Relaxed structures from a DFT study of MoOCl4 adsorbed on bare Si(100), with buckled dimers (p(2×2))

They can include metastable forms and reference structures, such as a clean host or a free molecule. Learned potentials proposed many of the starting structures, and made any amorphous part.

A slab (Cl4H16MoOSi56), relaxed in r2SCAN+rVV10 with the first 32 atoms held:
78
Lattice="10.8715 0 0 0 10.8715 0 0 0 30" pbc="T T F"
H 0.814 0.797 5.007
H 6.227 0.815 5
H 1.92 1.904 5.007
H 7.338 1.927 5
H 3.515 3.532 5.007
H 8.969 3.509 5
H 4.622 4.638 5.007
H 10.08 4.62 5
H 6.25 6.233 5.007
H 0.791 6.251 5
H 7.356 7.339 5.007
H 1.903 7.362 5
H 3.533 8.945 5
H 8.951 8.968 5.007
H 4.644 10.056 5
H 10.057 10.074 5.007
Si 0 0 5.929
Si 5.436 0 5.929
Si 2.718 2.718 5.929
Si 8.154 2.718 5.929
Si 0 5.436 5.929
Si 5.436 5.436 5.929
Si 2.718 8.154 5.929
Si 8.154 8.154 5.929
Si 4.077 1.359 7.287
Si 9.513 1.359 7.287
Si 1.359 4.077 7.287
Si 6.795 4.077 7.287
Si 4.077 6.795 7.287
Si 9.513 6.795 7.287
Si 1.359 9.513 7.287
Si 6.795 9.513 7.287
Si 8.112 0.04 8.645
Si 5.476 2.697 8.637
Si 10.852 2.723 8.648
Si 8.176 5.405 8.646
Si 2.711 5.462 8.64
Si 0.003 8.14 8.642
Si 5.401 8.187 8.645
Si 2.749 10.842 8.646
Si 1.371 1.342 9.925
Si 4.112 4.087 9.909
Si 6.774 6.787 9.904
Si 9.487 9.532 9.919
Si 6.789 1.376 10.107
Si 9.487 4.03 10.085
Si 1.366 6.812 10.051
Si 4.1 9.535 10.112
Si 2.809 2.671 11.198
Si 8.093 8.159 11.224
Si 0.006 10.848 11.248
Si 5.496 5.406 11.281
Si 0.026 5.398 11.39
Si 5.42 0.066 11.542
Si 2.688 8.19 11.47
Si 8.141 2.696 11.559
Si 1.485 3.99 12.6
Si 9.477 6.846 12.573
Si 4.072 6.709 12.686
Si 9.524 1.159 12.773
Si 4.014 1.51 12.829
Si 6.967 9.614 12.799
Si 1.335 9.653 12.765
Si 6.635 4.047 12.86
Si 0.697 1.995 13.508
Si 6.041 7.629 13.461
Si 7.691 5.954 13.794
Si 10.359 8.62 13.826
Si 3.304 4.793 13.853
Si 2.314 0.457 14.138
Si 4.986 3.123 14.327
Si 8.681 10.367 14.271
Cl 10.257 3.842 15.216
O 10.852 7.723 15.215
Cl 2.35 5.61 15.748
Mo 10.791 6.025 15.806
Cl 8.26 6.208 15.92
Cl 0.045 5.854 18.06

A slab (Cl4H16MoOSi56), relaxed in r2SCAN+rVV10 with the first 32 atoms held:
78
Lattice="10.8715 0 0 0 10.8715 0 0 0 30" pbc="T T F"
H 0.814 0.797 5.007
H 6.227 0.815 5
H 1.92 1.904 5.007
H 7.338 1.927 5
H 3.515 3.532 5.007
H 8.969 3.509 5
H 4.622 4.638 5.007
H 10.08 4.62 5
H 6.25 6.233 5.007
H 0.791 6.251 5
H 7.356 7.339 5.007
H 1.903 7.362 5
H 3.533 8.945 5
H 8.951 8.968 5.007
H 4.644 10.056 5
H 10.057 10.074 5.007
Si 0 0 5.929
Si 5.436 0 5.929
Si 2.718 2.718 5.929
Si 8.154 2.718 5.929
Si 0 5.436 5.929
Si 5.436 5.436 5.929
Si 2.718 8.154 5.929
Si 8.154 8.154 5.929
Si 4.077 1.359 7.287
Si 9.513 1.359 7.287
Si 1.359 4.077 7.287
Si 6.795 4.077 7.287
Si 4.077 6.795 7.287
Si 9.513 6.795 7.287
Si 1.359 9.513 7.287
Si 6.795 9.513 7.287
Si 8.124 0.032 8.64
Si 5.475 2.681 8.646
Si 8.152 5.421 8.64
Si 2.697 5.459 8.636
Si 0.021 8.144 8.649
Si 5.406 8.18 8.646
Si 2.752 10.839 8.642
Si 10.863 2.732 8.651
Si 1.381 1.336 9.931
Si 4.094 4.078 9.894
Si 6.786 6.81 9.936
Si 9.515 9.551 9.915
Si 9.471 4.053 10.049
Si 6.787 1.337 10.113
Si 1.382 6.816 10.074
Si 4.087 9.519 10.098
Si 2.788 2.7 11.229
Si 5.38 5.463 11.247
Si 8.122 8.23 11.225
Si 10.865 0.02 11.265
Si 10.829 5.439 11.374
Si 8.165 2.681 11.504
Si 2.729 8.179 11.505
Si 5.467 10.827 11.545
Si 1.351 3.969 12.553
Si 9.439 6.886 12.609
Si 6.71 4.139 12.7
Si 1.327 9.652 12.731
Si 9.552 1.234 12.8
Si 3.933 1.289 12.816
Si 4.216 6.823 12.782
Si 6.868 9.383 12.838
Si 4.713 3.321 13.594
Si 7.565 6.072 13.74
Si 0.618 2.134 13.838
Si 2.997 5.06 13.764
Si 10.31 8.721 13.783
Si 8.616 10.374 14.098
Si 2.253 0.394 14.204
Si 5.888 7.712 14.251
O 2.083 5.464 15.142
Cl 8.774 5.115 15.476
Mo 0.356 5.474 15.737
Cl 0.106 7.9 15.756
Cl 0.392 2.98 15.883
Cl 0.249 5.53 17.996

A slab (Cl4H16MoOSi56), relaxed in r2SCAN+rVV10 with the first 32 atoms held:
78
Lattice="10.8715 0 0 0 10.8715 0 0 0 30" pbc="T T F"
H 0.814 0.797 5.007
H 6.227 0.815 5
H 1.92 1.904 5.007
H 7.338 1.927 5
H 3.515 3.532 5.007
H 8.969 3.509 5
H 4.622 4.638 5.007
H 10.08 4.62 5
H 6.25 6.233 5.007
H 0.791 6.251 5
H 7.356 7.339 5.007
H 1.903 7.362 5
H 3.533 8.945 5
H 8.951 8.968 5.007
H 4.644 10.056 5
H 10.057 10.074 5.007
Si 0 0 5.929
Si 5.436 0 5.929
Si 2.718 2.718 5.929
Si 8.154 2.718 5.929
Si 0 5.436 5.929
Si 5.436 5.436 5.929
Si 2.718 8.154 5.929
Si 8.154 8.154 5.929
Si 4.077 1.359 7.287
Si 9.513 1.359 7.287
Si 1.359 4.077 7.287
Si 6.795 4.077 7.287
Si 4.077 6.795 7.287
Si 9.513 6.795 7.287
Si 1.359 9.513 7.287
Si 6.795 9.513 7.287
Si 8.125 0.028 8.644
Si 5.468 2.684 8.643
Si 10.85 2.735 8.645
Si 2.708 5.449 8.642
Si 8.167 5.419 8.644
Si 0.017 8.141 8.642
Si 5.403 8.19 8.645
Si 2.749 10.843 8.645
Si 1.366 1.345 9.915
Si 4.091 4.062 9.919
Si 6.78 6.807 9.914
Si 9.502 9.523 9.922
Si 6.788 1.349 10.098
Si 9.489 4.058 10.074
Si 1.379 6.813 10.055
Si 4.09 9.531 10.108
Si 10.866 0.011 11.242
Si 2.75 2.672 11.234
Si 5.449 5.43 11.236
Si 8.109 8.186 11.236
Si 0.006 5.443 11.401
Si 5.442 0.008 11.543
Si 8.137 2.704 11.502
Si 2.723 8.16 11.487
Si 1.435 4.024 12.625
Si 9.459 6.87 12.63
Si 9.516 1.214 12.742
Si 6.644 4.081 12.743
Si 4.178 6.744 12.719
Si 1.308 9.611 12.729
Si 4.049 1.48 12.809
Si 6.91 9.485 12.808
Si 0.542 2.179 13.731
Si 7.609 5.979 13.729
Si 3.314 4.821 13.765
Si 10.251 8.752 13.772
Si 2.231 0.517 13.947
Si 5.948 7.668 13.95
Si 4.998 3.166 14.189
Si 8.596 10.439 14.18
Cl 10.789 2.991 15.746
Cl 8.417 5.341 15.746
Cl 2.429 5.597 15.713
Cl 0.065 7.901 15.764
Mo -0.001 5.448 16.161
O 0.003 5.424 17.791

A slab (Cl4H16MoOSi56), relaxed in r2SCAN+rVV10 with the first 32 atoms held:
78
Lattice="10.8715 0 0 0 10.8715 0 0 0 30" pbc="T T F"
H 0.814 0.797 5.007
H 6.227 0.815 5
H 1.92 1.904 5.007
H 7.338 1.927 5
H 3.515 3.532 5.007
H 8.969 3.509 5
H 4.622 4.638 5.007
H 10.08 4.62 5
H 6.25 6.233 5.007
H 0.791 6.251 5
H 7.356 7.339 5.007
H 1.903 7.362 5
H 3.533 8.945 5
H 8.951 8.968 5.007
H 4.644 10.056 5
H 10.057 10.074 5.007
Si 0 0 5.929
Si 5.436 0 5.929
Si 2.718 2.718 5.929
Si 8.154 2.718 5.929
Si 0 5.436 5.929
Si 5.436 5.436 5.929
Si 2.718 8.154 5.929
Si 8.154 8.154 5.929
Si 4.077 1.359 7.287
Si 9.513 1.359 7.287
Si 1.359 4.077 7.287
Si 6.795 4.077 7.287
Si 4.077 6.795 7.287
Si 9.513 6.795 7.287
Si 1.359 9.513 7.287
Si 6.795 9.513 7.287
Si 8.144 0.018 8.648
Si 5.475 2.694 8.636
Si 10.839 2.749 8.65
Si 8.172 5.403 8.645
Si 2.704 5.455 8.639
Si 0.036 8.12 8.639
Si 5.407 8.179 8.64
Si 2.717 10.864 8.652
Si 1.323 1.364 9.947
Si 4.093 4.072 9.902
Si 6.78 6.78 9.907
Si 9.524 9.495 9.911
Si 6.821 1.383 10.083
Si 9.503 4.077 10.104
Si 1.368 6.78 10.082
Si 4.071 9.526 10.069
Si 2.71 2.745 11.221
Si 5.428 5.434 11.249
Si 8.173 8.107 11.199
Si 10.832 10.864 11.29
Si 5.447 0.025 11.438
Si 8.173 2.706 11.547
Si 0.002 5.429 11.489
Si 2.713 8.174 11.468
Si 6.883 9.45 12.628
Si 4.037 1.454 12.709
Si 1.38 3.943 12.732
Si 4.112 6.722 12.723
Si 9.541 6.96 12.73
Si 6.708 4.16 12.771
Si 1.218 9.488 12.758
Si 9.615 1.304 12.863
Si 1.975 0.688 13.487
Si 8.817 10.122 13.757
Si 3.142 4.942 13.92
Si 7.754 5.976 13.895
Si 5.883 7.745 13.898
Si 4.882 3.265 13.96
Si 0.455 2.29 14.174
Si 10.525 8.514 14.243
O 7.967 5.901 15.588
Cl 2.572 5.435 15.846
Cl 5.382 2.749 15.906
Mo 6.812 7.303 15.977
Cl 7.847 9.374 16.077
Cl 5.081 7.29 17.389

A slab (Cl4H16MoOSi56), relaxed in r2SCAN+rVV10 with the first 32 atoms held:
78
Lattice="10.8715 0 0 0 10.8715 0 0 0 30" pbc="T T F"
H 0.814 0.797 5.007
H 6.227 0.815 5
H 1.92 1.904 5.007
H 7.338 1.927 5
H 3.515 3.532 5.007
H 8.969 3.509 5
H 4.622 4.638 5.007
H 10.08 4.62 5
H 6.25 6.233 5.007
H 0.791 6.251 5
H 7.356 7.339 5.007
H 1.903 7.362 5
H 3.533 8.945 5
H 8.951 8.968 5.007
H 4.644 10.056 5
H 10.057 10.074 5.007
Si 0 0 5.929
Si 5.436 0 5.929
Si 2.718 2.718 5.929
Si 8.154 2.718 5.929
Si 0 5.436 5.929
Si 5.436 5.436 5.929
Si 2.718 8.154 5.929
Si 8.154 8.154 5.929
Si 4.077 1.359 7.287
Si 9.513 1.359 7.287
Si 1.359 4.077 7.287
Si 6.795 4.077 7.287
Si 4.077 6.795 7.287
Si 9.513 6.795 7.287
Si 1.359 9.513 7.287
Si 6.795 9.513 7.287
Si 8.113 0.04 8.645
Si 5.476 2.696 8.637
Si 10.851 2.723 8.648
Si 8.176 5.405 8.647
Si 2.712 5.462 8.639
Si 0.003 8.139 8.643
Si 5.402 8.186 8.645
Si 2.75 10.842 8.646
Si 1.37 1.342 9.923
Si 4.112 4.087 9.908
Si 6.774 6.788 9.905
Si 9.486 9.534 9.92
Si 6.79 1.375 10.107
Si 9.487 4.031 10.086
Si 1.366 6.809 10.051
Si 4.1 9.534 10.111
Si 2.809 2.672 11.196
Si 8.092 8.16 11.227
Si 0.01 10.846 11.248
Si 5.496 5.407 11.282
Si 0.026 5.397 11.393
Si 5.418 0.066 11.54
Si 2.688 8.188 11.468
Si 8.143 2.695 11.559
Si 1.48 3.981 12.605
Si 9.483 6.854 12.573
Si 4.07 6.708 12.687
Si 9.523 1.159 12.775
Si 4.008 1.506 12.827
Si 1.332 9.646 12.763
Si 6.96 9.614 12.8
Si 6.635 4.045 12.862
Si 0.714 1.962 13.485
Si 6.038 7.63 13.466
Si 3.305 4.786 13.846
Si 7.691 5.958 13.783
Si 10.371 8.613 13.843
Si 2.326 0.437 14.148
Si 4.985 3.116 14.328
Si 8.685 10.358 14.257
O 0.007 7.723 15.213
Cl 10.284 3.85 15.279
Cl 2.368 5.601 15.772
Mo 10.79 6.025 15.876
Cl 8.255 6.222 15.924
Cl 0.016 6.008 18.123

A slab (Cl4H16MoOSi56, net moment 2 μB), relaxed in r2SCAN+rVV10 with the first 32 atoms held:
78
Lattice="10.8715 0 0 0 10.8715 0 0 0 30" pbc="T T F"
H 0.814 0.797 5.007
H 6.227 0.815 5
H 1.92 1.904 5.007
H 7.338 1.927 5
H 3.515 3.532 5.007
H 8.969 3.509 5
H 4.622 4.638 5.007
H 10.08 4.62 5
H 6.25 6.233 5.007
H 0.791 6.251 5
H 7.356 7.339 5.007
H 1.903 7.362 5
H 3.533 8.945 5
H 8.951 8.968 5.007
H 4.644 10.056 5
H 10.057 10.074 5.007
Si 0 0 5.929
Si 5.436 0 5.929
Si 2.718 2.718 5.929
Si 8.154 2.718 5.929
Si 0 5.436 5.929
Si 5.436 5.436 5.929
Si 2.718 8.154 5.929
Si 8.154 8.154 5.929
Si 4.077 1.359 7.287
Si 9.513 1.359 7.287
Si 1.359 4.077 7.287
Si 6.795 4.077 7.287
Si 4.077 6.795 7.287
Si 9.513 6.795 7.287
Si 1.359 9.513 7.287
Si 6.795 9.513 7.287
Si 8.128 0.029 8.643
Si 5.468 2.684 8.645
Si 10.843 2.742 8.642
Si 2.708 5.448 8.644
Si 8.152 5.428 8.645
Si 0.028 8.136 8.642
Si 5.412 8.182 8.65
Si 2.747 10.841 8.639
Si 1.367 1.355 9.903
Si 4.109 4.079 9.921
Si 6.775 6.799 9.948
Si 9.506 9.518 9.911
Si 6.787 1.345 10.104
Si 9.471 4.064 10.062
Si 1.383 6.809 10.067
Si 4.089 9.526 10.095
Si 10.865 0.016 11.223
Si 2.761 2.684 11.208
Si 8.13 8.197 11.244
Si 5.405 5.454 11.29
Si 10.849 5.438 11.392
Si 8.109 2.733 11.506
Si 2.773 8.131 11.487
Si 5.463 10.847 11.536
Si 1.433 4.027 12.58
Si 9.534 1.272 12.724
Si 9.425 6.836 12.658
Si 1.327 9.589 12.664
Si 4.046 1.45 12.773
Si 6.689 4.165 12.788
Si 4.216 6.78 12.816
Si 6.798 9.33 12.821
Si 0.542 2.214 13.757
Si 10.368 8.659 13.779
Si 2.21 0.512 13.879
Si 3.052 5.048 13.942
Si 7.572 6.062 13.882
Si 8.645 10.319 13.905
Si 4.815 3.332 13.956
Si 5.85 7.721 14.306
O 2.233 5.489 15.298
Mo 0.316 5.461 15.689
Cl 0.202 7.979 15.742
Cl 0.153 2.951 15.779
Cl 8.523 5.446 15.768
Cl 0.134 5.44 17.961

A slab (Cl4H16MoOSi56, net moment 2 μB), relaxed in r2SCAN+rVV10 with the first 32 atoms held:
78
Lattice="10.8715 0 0 0 10.8715 0 0 0 30" pbc="T T F"
H 0.814 0.797 5.007
H 6.227 0.815 5
H 1.92 1.904 5.007
H 7.338 1.927 5
H 3.515 3.532 5.007
H 8.969 3.509 5
H 4.622 4.638 5.007
H 10.08 4.62 5
H 6.25 6.233 5.007
H 0.791 6.251 5
H 7.356 7.339 5.007
H 1.903 7.362 5
H 3.533 8.945 5
H 8.951 8.968 5.007
H 4.644 10.056 5
H 10.057 10.074 5.007
Si 0 0 5.929
Si 5.436 0 5.929
Si 2.718 2.718 5.929
Si 8.154 2.718 5.929
Si 0 5.436 5.929
Si 5.436 5.436 5.929
Si 2.718 8.154 5.929
Si 8.154 8.154 5.929
Si 4.077 1.359 7.287
Si 9.513 1.359 7.287
Si 1.359 4.077 7.287
Si 6.795 4.077 7.287
Si 4.077 6.795 7.287
Si 9.513 6.795 7.287
Si 1.359 9.513 7.287
Si 6.795 9.513 7.287
Si 8.126 0.028 8.645
Si 5.469 2.686 8.64
Si 10.845 2.738 8.647
Si 8.169 5.416 8.644
Si 2.709 5.452 8.642
Si 0.019 8.14 8.638
Si 5.402 8.188 8.649
Si 2.749 10.841 8.644
Si 1.361 1.342 9.908
Si 4.097 4.07 9.917
Si 6.782 6.8 9.913
Si 9.509 9.52 9.919
Si 6.786 1.353 10.096
Si 9.483 4.057 10.085
Si 1.376 6.815 10.055
Si 4.089 9.533 10.115
Si 10.864 0.013 11.246
Si 2.76 2.663 11.21
Si 8.106 8.191 11.227
Si 5.463 5.422 11.25
Si 0.004 5.449 11.407
Si 5.443 0.017 11.544
Si 8.128 2.703 11.516
Si 2.714 8.16 11.491
Si 1.449 4.018 12.601
Si 9.456 6.884 12.642
Si 9.49 1.185 12.748
Si 4.153 6.721 12.718
Si 1.282 9.592 12.746
Si 4.073 1.526 12.802
Si 6.62 4.057 12.784
Si 6.954 9.52 12.794
Si 0.496 2.208 13.715
Si 3.33 4.781 13.779
Si 7.625 5.95 13.751
Si 10.203 8.787 13.806
Si 2.216 0.554 13.885
Si 5.969 7.667 13.867
Si 5.011 3.137 14.304
Si 8.559 10.477 14.288
Cl 10.645 3.069 15.667
Cl 2.372 5.664 15.661
Cl 8.36 5.502 15.832
Cl 0.017 7.944 15.816
Mo 10.844 5.488 16.175
O 0.032 5.389 17.801
